Relaxed structures from a DFT study of NH3 adsorbed on bare TaC(100)

They can include metastable forms and reference structures, such as a clean host or a free molecule. Learned potentials proposed many of the starting structures, and made any amorphous part.

A slab (C52H3NTa52), relaxed in r2SCAN+rVV10 with the first 52 atoms held:
108
Lattice="11.3545 0 0 0 11.3545 0 0 0 24" pbc="T T F"
C 0 0 5
Ta 2.184 0.437 5
C 4.367 0.873 5
Ta 6.551 1.31 5
C 8.734 1.747 5
Ta 10.918 2.184 5
C 1.747 2.62 5
Ta 3.93 3.057 5
C 6.114 3.494 5
Ta 8.298 3.93 5
C 10.481 4.367 5
Ta 1.31 4.804 5
C 3.494 5.241 5
Ta 5.677 5.677 5
C 7.861 6.114 5
Ta 10.044 6.551 5
C 0.873 6.987 5
Ta 3.057 7.424 5
C 5.241 7.861 5
Ta 7.424 8.298 5
C 9.608 8.734 5
Ta 0.437 9.171 5
C 2.62 9.608 5
Ta 4.804 10.044 5
C 6.987 10.481 5
Ta 9.171 10.918 5
Ta 0 0 7.227
C 2.184 0.437 7.227
Ta 4.367 0.873 7.227
C 6.551 1.31 7.227
Ta 8.734 1.747 7.227
C 10.918 2.184 7.227
Ta 1.747 2.62 7.227
C 3.93 3.057 7.227
Ta 6.114 3.494 7.227
C 8.298 3.93 7.227
Ta 10.481 4.367 7.227
C 1.31 4.804 7.227
Ta 3.494 5.241 7.227
C 5.677 5.677 7.227
Ta 7.861 6.114 7.227
C 10.044 6.551 7.227
Ta 0.873 6.987 7.227
C 3.057 7.424 7.227
Ta 5.241 7.861 7.227
C 7.424 8.298 7.227
Ta 9.608 8.734 7.227
C 0.437 9.171 7.227
Ta 2.62 9.608 7.227
C 4.804 10.044 7.227
Ta 6.987 10.481 7.227
C 9.171 10.918 7.227
Ta 2.189 0.439 9.387
Ta 6.548 1.316 9.387
Ta 10.917 2.181 9.38
Ta 3.931 3.057 9.385
Ta 8.298 3.933 9.381
Ta 1.312 4.799 9.388
Ta 5.672 5.675 9.388
Ta 10.036 6.589 9.41
Ta 3.054 7.425 9.38
Ta 7.463 8.306 9.41
C 9.608 8.734 9.436
Ta 0.398 9.162 9.41
Ta 4.806 10.044 9.38
Ta 9.181 10.879 9.41
C 0.003 0 9.477
C 4.368 0.872 9.475
C 8.736 1.74 9.478
C 1.745 2.62 9.475
C 6.116 3.495 9.475
C 10.479 4.374 9.478
C 3.493 5.243 9.475
C 7.858 6.114 9.477
C 0.874 6.984 9.477
C 5.247 7.863 9.478
C 2.614 9.606 9.478
C 6.987 10.484 9.478
Ta 0.01 0.01 11.536
Ta 4.362 0.874 11.537
Ta 8.736 1.747 11.538
Ta 1.747 2.625 11.537
Ta 6.114 3.489 11.537
Ta 10.479 4.365 11.538
Ta 3.498 5.241 11.537
Ta 7.853 6.104 11.537
Ta 0.883 6.979 11.537
Ta 5.24 7.863 11.538
Ta 2.621 9.606 11.538
Ta 6.977 10.491 11.536
Ta 9.607 8.736 11.616
C 2.185 0.438 11.718
C 6.55 1.312 11.718
C 10.919 2.185 11.718
C 3.93 3.057 11.721
C 8.296 3.929 11.718
C 1.311 4.802 11.718
C 5.676 5.677 11.718
C 10.047 6.538 11.72
C 3.058 7.423 11.718
C 7.413 8.296 11.721
C 0.448 9.174 11.723
C 4.802 10.046 11.718
C 9.169 10.928 11.724
N 9.607 8.704 13.943
H 9.802 7.763 14.27
H 8.705 8.987 14.31
H 10.316 9.325 14.319

A slab (C52H3NTa52), relaxed in rev-vdW-DF2 with the first 52 atoms held:
108
Lattice="11.3795 0 0 0 11.3795 0 0 0 24.0528" pbc="T T F"
C 0 0 5.011
Ta 2.189 0.438 5.011
C 4.377 0.875 5.011
Ta 6.565 1.313 5.011
C 8.753 1.751 5.011
Ta 10.942 2.189 5.011
C 1.751 2.626 5.011
Ta 3.939 3.064 5.011
C 6.128 3.502 5.011
Ta 8.316 3.939 5.011
C 10.504 4.377 5.011
Ta 1.313 4.815 5.011
C 3.502 5.253 5.011
Ta 5.69 5.69 5.011
C 7.878 6.128 5.011
Ta 10.066 6.565 5.011
C 0.875 7.002 5.011
Ta 3.064 7.44 5.011
C 5.253 7.878 5.011
Ta 7.44 8.316 5.011
C 9.629 8.753 5.011
Ta 0.438 9.191 5.011
C 2.626 9.629 5.011
Ta 4.815 10.066 5.011
C 7.002 10.504 5.011
Ta 9.191 10.942 5.011
Ta 0 0 7.243
C 2.189 0.438 7.243
Ta 4.377 0.875 7.243
C 6.565 1.313 7.243
Ta 8.753 1.751 7.243
C 10.942 2.189 7.243
Ta 1.751 2.626 7.243
C 3.939 3.064 7.243
Ta 6.128 3.502 7.243
C 8.316 3.939 7.243
Ta 10.504 4.377 7.243
C 1.313 4.815 7.243
Ta 3.502 5.253 7.243
C 5.69 5.69 7.243
Ta 7.878 6.128 7.243
C 10.066 6.565 7.243
Ta 0.875 7.002 7.243
C 3.064 7.44 7.243
Ta 5.253 7.878 7.243
C 7.44 8.316 7.243
Ta 9.629 8.753 7.243
C 0.438 9.191 7.243
Ta 2.626 9.629 7.243
C 4.815 10.066 7.243
Ta 7.002 10.504 7.243
C 9.191 10.942 7.243
Ta 2.154 0.429 9.431
Ta 6.566 1.313 9.406
Ta 10.95 2.154 9.431
Ta 3.943 3.066 9.411
Ta 8.314 3.943 9.411
Ta 1.312 4.813 9.405
Ta 5.69 5.69 9.41
Ta 10.067 6.566 9.406
Ta 3.065 7.436 9.412
Ta 7.436 8.314 9.412
Ta 0.43 9.225 9.431
Ta 4.813 10.067 9.406
Ta 9.225 10.95 9.431
C 0 0 9.457
C 4.37 0.874 9.498
C 8.753 1.753 9.498
C 1.753 2.626 9.498
C 6.128 3.5 9.495
C 10.506 4.37 9.498
C 3.5 5.252 9.495
C 7.88 6.128 9.495
C 0.873 7.009 9.498
C 5.251 7.88 9.495
C 9.626 8.754 9.498
C 2.626 9.626 9.498
C 7.009 10.506 9.498
Ta 0 0.001 11.639
Ta 4.377 0.874 11.568
Ta 8.743 1.759 11.566
Ta 1.76 2.636 11.566
Ta 6.123 3.502 11.566
Ta 10.505 4.377 11.568
Ta 3.502 5.257 11.566
Ta 7.878 6.123 11.566
Ta 0.874 7.001 11.568
Ta 5.256 7.878 11.566
Ta 9.621 8.745 11.566
Ta 2.635 9.62 11.566
Ta 7.002 10.506 11.568
C 2.197 0.44 11.746
C 6.564 1.315 11.742
C 10.94 2.197 11.747
C 3.94 3.065 11.741
C 8.315 3.941 11.741
C 1.315 4.816 11.742
C 5.69 5.69 11.744
C 10.065 6.564 11.742
C 3.065 7.439 11.741
C 7.439 8.315 11.741
C 0.44 9.18 11.742
C 4.816 10.065 11.742
C 9.18 10.94 11.743
N 11.368 11.348 13.976
H 10.414 0.087 14.331
H 0.345 10.448 14.313
H 0.573 0.713 14.368

A slab (C52H3NTa52), relaxed in vdW-DF2 with the first 52 atoms held:
108
Lattice="11.6168 0 0 0 11.6168 0 0 0 24.5544" pbc="T T F"
C 0 0 5.115
Ta 2.235 0.447 5.115
C 4.468 0.893 5.115
Ta 6.702 1.34 5.115
C 8.936 1.787 5.115
Ta 11.17 2.235 5.115
C 1.787 2.68 5.115
Ta 4.021 3.128 5.115
C 6.255 3.575 5.115
Ta 8.49 4.021 5.115
C 10.723 4.468 5.115
Ta 1.34 4.915 5.115
C 3.575 5.362 5.115
Ta 5.808 5.808 5.115
C 8.043 6.255 5.115
Ta 10.276 6.702 5.115
C 0.893 7.148 5.115
Ta 3.128 7.596 5.115
C 5.362 8.043 5.115
Ta 7.596 8.49 5.115
C 9.83 8.936 5.115
Ta 0.447 9.383 5.115
C 2.68 9.83 5.115
Ta 4.915 10.276 5.115
C 7.148 10.723 5.115
Ta 9.383 11.17 5.115
Ta 0 0 7.394
C 2.235 0.447 7.394
Ta 4.468 0.893 7.394
C 6.702 1.34 7.394
Ta 8.936 1.787 7.394
C 11.17 2.235 7.394
Ta 1.787 2.68 7.394
C 4.021 3.128 7.394
Ta 6.255 3.575 7.394
C 8.49 4.021 7.394
Ta 10.723 4.468 7.394
C 1.34 4.915 7.394
Ta 3.575 5.362 7.394
C 5.808 5.808 7.394
Ta 8.043 6.255 7.394
C 10.276 6.702 7.394
Ta 0.893 7.148 7.394
C 3.128 7.596 7.394
Ta 5.362 8.043 7.394
C 7.596 8.49 7.394
Ta 9.83 8.936 7.394
C 0.447 9.383 7.394
Ta 2.68 9.83 7.394
C 4.915 10.276 7.394
Ta 7.148 10.723 7.394
C 9.383 11.17 7.394
Ta 2.189 0.435 9.622
Ta 6.702 1.339 9.588
Ta 11.182 2.188 9.621
Ta 4.029 3.131 9.597
Ta 8.486 4.029 9.597
Ta 1.339 4.915 9.588
Ta 5.808 5.809 9.593
Ta 10.278 6.702 9.588
Ta 3.131 7.588 9.596
Ta 7.588 8.486 9.596
Ta 0.435 9.429 9.621
Ta 4.915 10.278 9.589
Ta 9.429 11.182 9.621
C 0 0 9.666
C 4.46 0.891 9.717
C 8.934 1.792 9.718
C 1.792 2.682 9.718
C 6.256 3.572 9.716
C 10.726 4.46 9.717
C 3.572 5.361 9.716
C 8.045 6.256 9.715
C 0.891 7.157 9.717
C 5.361 8.045 9.716
C 9.825 8.934 9.718
C 2.682 9.825 9.718
C 7.157 10.726 9.717
Ta 4.468 0.89 11.815
Ta 8.921 1.801 11.814
Ta 1.8 2.695 11.814
Ta 6.246 3.574 11.815
Ta 10.727 4.467 11.815
Ta 3.574 5.37 11.815
Ta 8.042 6.246 11.815
Ta 0.89 7.15 11.815
Ta 5.37 8.043 11.815
Ta 9.816 8.921 11.814
Ta 2.695 9.817 11.814
Ta 7.151 10.727 11.815
Ta 11.615 -0.001 11.89
C 2.246 0.45 11.984
C 6.701 1.342 11.987
C 11.167 2.245 11.986
C 4.022 3.128 11.985
C 8.488 4.022 11.985
C 1.342 4.916 11.987
C 5.808 5.808 11.989
C 10.274 6.701 11.987
C 3.128 7.594 11.984
C 7.594 8.489 11.984
C 0.449 9.372 11.988
C 4.916 10.275 11.987
C 9.373 11.167 11.989
N 0.026 0.013 14.295
H 0.982 0.11 14.636
H 11.099 0.793 14.664
H 11.259 10.768 14.681

A slab (C52H3NTa52), relaxed in RPBE with the first 52 atoms held:
108
Lattice="11.4601 0 0 0 11.4601 0 0 0 24.2232" pbc="T T F"
C 0 0 5.047
Ta 2.204 0.441 5.047
C 4.408 0.881 5.047
Ta 6.612 1.322 5.047
C 8.815 1.763 5.047
Ta 11.02 2.204 5.047
C 1.763 2.644 5.047
Ta 3.966 3.085 5.047
C 6.171 3.526 5.047
Ta 8.375 3.966 5.047
C 10.579 4.408 5.047
Ta 1.322 4.849 5.047
C 3.526 5.29 5.047
Ta 5.73 5.73 5.047
C 7.934 6.171 5.047
Ta 10.137 6.612 5.047
C 0.881 7.052 5.047
Ta 3.085 7.493 5.047
C 5.29 7.934 5.047
Ta 7.493 8.375 5.047
C 9.697 8.815 5.047
Ta 0.441 9.256 5.047
C 2.644 9.697 5.047
Ta 4.849 10.137 5.047
C 7.052 10.579 5.047
Ta 9.256 11.02 5.047
Ta 0 0 7.294
C 2.204 0.441 7.294
Ta 4.408 0.881 7.294
C 6.612 1.322 7.294
Ta 8.815 1.763 7.294
C 11.02 2.204 7.294
Ta 1.763 2.644 7.294
C 3.966 3.085 7.294
Ta 6.171 3.526 7.294
C 8.375 3.966 7.294
Ta 10.579 4.408 7.294
C 1.322 4.849 7.294
Ta 3.526 5.29 7.294
C 5.73 5.73 7.294
Ta 7.934 6.171 7.294
C 10.137 6.612 7.294
Ta 0.881 7.052 7.294
C 3.085 7.493 7.294
Ta 5.29 7.934 7.294
C 7.493 8.375 7.294
Ta 9.697 8.815 7.294
C 0.441 9.256 7.294
Ta 2.644 9.697 7.294
C 4.849 10.137 7.294
Ta 7.052 10.579 7.294
C 9.256 11.02 7.294
C 0 0 9.53
Ta 2.168 0.433 9.5
Ta 6.614 1.323 9.473
Ta 11.027 2.168 9.5
Ta 3.971 3.088 9.479
Ta 8.373 3.971 9.479
Ta 1.323 4.846 9.473
Ta 5.73 5.73 9.477
Ta 10.138 6.614 9.473
Ta 3.088 7.489 9.479
Ta 7.489 8.373 9.479
Ta 0.433 9.291 9.5
Ta 4.846 10.138 9.473
Ta 9.291 11.027 9.5
C 4.401 0.88 9.559
C 8.816 1.765 9.56
C 1.766 2.645 9.56
C 6.171 3.525 9.557
C 10.581 4.401 9.559
C 3.525 5.289 9.557
C 7.936 6.171 9.557
C 0.88 7.059 9.559
C 5.289 7.935 9.557
C 9.695 8.816 9.56
C 2.645 9.695 9.56
C 7.059 10.581 9.559
Ta 4.408 0.88 11.64
Ta 8.805 1.772 11.641
Ta 1.773 2.656 11.64
Ta 6.166 3.527 11.641
Ta 10.58 4.409 11.64
Ta 3.527 5.295 11.641
Ta 7.934 6.166 11.641
Ta 0.88 7.051 11.641
Ta 5.295 7.933 11.641
Ta 9.688 8.805 11.641
Ta 2.656 9.687 11.64
Ta 7.05 10.58 11.64
Ta 0.001 0.001 11.726
C 2.215 0.443 11.837
C 6.61 1.324 11.833
C 11.017 2.215 11.836
C 3.969 3.086 11.833
C 8.374 3.969 11.833
C 1.324 4.85 11.833
C 5.73 5.73 11.836
C 10.136 6.61 11.833
C 3.087 7.492 11.833
C 7.492 8.374 11.833
C 0.444 9.244 11.834
C 4.85 10.136 11.833
C 9.243 11.017 11.832
N 11.435 11.443 14.123
H 0.375 0.837 14.515
H 0.504 10.649 14.49
H 10.475 11.361 14.463
